Relaxed point defects in CsBa7Hf8N16 (Amm2)

Each is one defect in a periodic cell, named by the atoms that it adds and removes. Nearby atoms may have rearranged, and its site needn't be the most stable one. Unless it was free, the lattice is the bulk crystal's, which may come from another functional.

One N vacancy (Ba21Cs3Hf24N47, net moment 1 μB), relaxed in r2SCAN:
95
Lattice="0 8.2475 -8.5065 0 -16.495 0 -12.3993 0 0" pbc="T T T"
Ba -10.333 -6.154 -7.27
Ba -10.333 -1.996 -7.319
Ba -6.188 -1.997 -7.3
Ba -2.078 -1.997 -7.3
Ba -6.197 1.982 -7.287
Ba -2.07 1.982 -7.287
Ba -6.196 -6.149 -7.206
Ba -2.07 -6.149 -7.206
Ba -10.333 6.162 -7.194
Ba -6.166 6.185 -7.163
Ba -2.1 6.185 -7.163
Ba -10.333 1.988 -7.086
N -8.25 -8.262 -6.966
N -0.016 -8.262 -6.966
N -12.378 -4.053 -6.979
N -8.288 -4.053 -6.979
N -4.133 -4.066 -6.977
N -12.39 4.027 -6.987
N -8.276 4.027 -6.987
N -4.133 4.058 -6.972
N -4.133 -8.243 -6.936
N -12.363 0.021 -6.819
N -8.302 0.021 -6.819
N -4.133 -0.018 -6.818
Hf -8.249 -8.268 -4.984
Hf -0.017 -8.268 -4.984
Hf -8.265 -4.074 -5.003
Hf -4.133 -4.087 -4.995
Hf -0.001 -4.074 -5.003
Hf -8.256 4.076 -4.998
Hf -4.133 4.076 -4.989
Hf -0.01 4.076 -4.998
Hf -4.133 -8.238 -4.946
Hf -8.267 -0.012 -4.866
Hf -4.133 -0.011 -4.87
Hf 0.001 -0.012 -4.866
N -8.266 -10.346 -4.329
N -4.133 -10.339 -4.306
N -0.001 -10.346 -4.329
N -10.333 -8.235 -4.256
N -12.365 -6.161 -4.331
N -8.301 -6.161 -4.331
N -4.133 -6.143 -4.258
N -10.333 -4.131 -4.261
N -6.213 -4.1 -4.336
N -2.054 -4.1 -4.336
N -10.333 4.082 -4.334
N -6.199 4.091 -4.301
N -2.068 4.091 -4.301
N -6.207 -8.241 -4.239
N -2.059 -8.241 -4.239
N -12.393 -2.075 -4.155
N -8.272 -2.075 -4.155
N -4.133 2.05 -4.162
N -12.394 2.053 -4.17
N -8.271 2.053 -4.17
N -4.133 -2.078 -4.143
N -10.333 -0.007 -4.134
N -6.202 -0.015 -4.148
N -2.064 -0.015 -4.148
Hf -10.333 -6.171 -3.725
Hf -10.333 -10.379 -3.576
Hf -6.199 -10.361 -3.55
Hf -2.067 -10.361 -3.55
Hf -6.211 -6.128 -3.556
Hf -2.055 -6.128 -3.556
Hf -10.333 -2.074 -3.467
Hf -6.199 -2.072 -3.485
Hf -2.067 -2.072 -3.485
Hf -10.333 2.056 -3.469
Hf -6.198 2.053 -3.481
Hf -2.069 2.053 -3.481
N -10.333 -10.574 -1.628
N -6.224 -10.552 -1.596
N -2.042 -10.552 -1.596
N -6.257 -5.899 -1.608
N -2.009 -5.899 -1.608
N -10.333 -14.473 -1.49
N -6.193 -14.481 -1.497
N -2.074 -14.481 -1.497
N -10.333 -2.096 -1.485
N -6.237 -2.091 -1.493
N -2.029 -2.091 -1.493
Ba -8.258 -12.355 -1.278
Ba -4.133 -12.357 -1.281
Ba -0.008 -12.355 -1.278
Cs -8.266 -8.259 -1.322
Cs 0 -8.259 -1.322
Cs -4.133 -8.23 -1.32
Ba -4.133 -4.15 -1.265
Ba -8.255 0.017 -1.254
Ba -4.133 0.012 -1.255
Ba -0.011 0.017 -1.254
Ba -8.145 -4.004 -1.237
Ba -0.121 -4.004 -1.237
